Relaxed structures from a DFT study of the gas-phase protolysis MoOCl4 + CH3CH(CH3)OH → MoO(CH3CH(CH3)O)Cl3 + HCl

They can include metastable forms and fragments. Learned potentials proposed many of the starting structures.

A free molecule (3 C, 3 Cl, 7 H, 1 Mo and 2 O atoms, singlet), relaxed in ωB97X-D3(BJ):
16
pbc="F F F"
Mo -0.589 -0.466 2.083
C -0.651 -0.373 -1.298
H -1.082 -1.27 -0.823
H -0.452 -0.622 -2.351
H -1.391 0.44 -1.261
C 0.644 0.041 -0.616
H 1.352 -0.808 -0.612
C 1.294 1.277 -1.215
H 0.599 2.13 -1.185
H 1.564 1.082 -2.264
H 2.206 1.542 -0.662
O 0.412 0.297 0.781
Cl 0.576 -2.404 1.575
Cl -2.318 0.972 1.616
Cl -2.224 -1.926 2.751
O 0.058 0.088 3.478

The reactants' complex (3 C, 4 Cl, 8 H, 1 Mo and 2 O atoms, singlet), relaxed in ωB97X-D3(BJ):
18
pbc="F F F"
Mo -1.914 -1.152 1.304
Cl -1.67 0.926 2.223
Cl 0.097 -1.746 2.242
Cl -1.661 -2.923 -0.148
Cl -3.495 -0.311 -0.118
O -2.903 -1.838 2.403
C 0.645 1.884 -0.875
H 1.558 2.476 -0.707
H 0.517 1.754 -1.962
H -0.215 2.446 -0.484
C 0.755 0.538 -0.177
H 0.849 0.687 0.907
C 1.899 -0.328 -0.678
H 1.916 -1.292 -0.148
H 2.861 0.18 -0.512
H 1.803 -0.518 -1.761
O -0.5 -0.176 -0.324
H -0.545 -0.607 -1.187
